Relaxed structures: P4/nmm BiOI(001) on R-3m NaInS2(10-14)

2 cells of BiOI(001) on 1 of NaInS2(10-14), with [100] along [1-210]; the film is strained by −1.1% and −4.7% in the plane and +6.3% along its normal. The learned potential PET-MAD placed the film on the substrate, for up to three pairs of terminations. DFT then relaxed up to 6 Å on each side of the interface, with the rest of the substrate held and the rest of the film rigid, and the same atoms of each slab alone.

The interface (8 Bi, 8 I, 7 In, 7 Na, 8 O and 14 S atoms), relaxed in r2SCAN+rVV10:
52
Lattice="3.8076 0 0 0 7.9018 0 0 0 50.4" pbc="T T F"
S 1.908 6.941 7.114
Na 0.003 4.764 7.274
S 1.902 2.556 7.413
In 0.003 0.693 7.549
Na 1.904 6.601 10.023
S 0 0.837 10.085
In 1.904 2.686 10.062
S 0 4.488 10.154
S 1.904 2.686 12.721
Na 0 0.563 12.82
In 0 4.514 12.82
S 1.904 6.342 12.919
S 0 4.521 15.461
Na 1.904 2.398 15.56
In 1.904 6.348 15.56
S 0 0.275 15.659
S 1.904 6.355 18.201
In 0 0.281 18.3
Na 0 4.232 18.3
S 1.904 2.109 18.399
S 0 0.301 20.969
S 0 3.954 21.043
In 1.904 2.11 21.064
Na 1.904 6.087 21.105
In 0.001 4.078 23.593
S 1.904 2.225 23.72
Na 0 0.024 23.836
S 1.904 5.743 23.997
I 0.002 3.812 27.135
I 0.002 7.779 27.124
Bi 1.906 1.844 29.026
Bi 1.906 5.79 29.026
O 0.003 1.844 30.316
O 1.906 3.823 30.257
O 0.002 5.795 30.307
O 1.906 7.767 30.256
Bi 0.002 3.82 31.543
Bi 0.002 7.771 31.543
I 1.906 1.843 33.47
I 1.906 5.794 33.47
I 0.001 3.818 36.896
I 0.001 7.769 36.896
Bi 1.906 1.844 38.821
Bi 1.906 5.795 38.821
O 0.002 1.843 40.108
O 1.905 3.818 40.056
O 0.002 5.794 40.108
O 1.905 7.769 40.056
Bi 0.001 3.816 41.348
Bi 0.001 7.767 41.348
I 1.911 1.84 43.267
I 1.911 5.791 43.267

The strained slab of P4/nmm BiOI(001) alone (8 Bi, 8 I and 8 O atoms), relaxed in r2SCAN+rVV10:
24
Lattice="3.8076 0 0 0 7.9018 0 0 0 30.24" pbc="T T F"
I 0.005 3.821 7.037
I 0.005 7.773 7.037
Bi 1.905 1.845 8.952
Bi 1.906 5.796 8.954
O 0.003 1.846 10.243
O 1.908 3.821 10.191
O 0.004 5.795 10.244
O 1.907 7.773 10.192
Bi 0.004 3.822 11.479
Bi 0.004 7.773 11.479
I 1.907 1.846 13.406
I 1.907 5.797 13.406
I 0.003 3.821 16.832
I 0.003 7.772 16.832
Bi 1.908 1.847 18.757
Bi 1.908 5.798 18.757
O 0.004 1.846 20.044
O 1.907 3.821 19.992
O 0.004 5.797 20.044
O 1.907 7.772 19.992
Bi 0.003 3.818 21.284
Bi 0.003 7.769 21.284
I 1.913 1.842 23.203
I 1.913 5.793 23.203
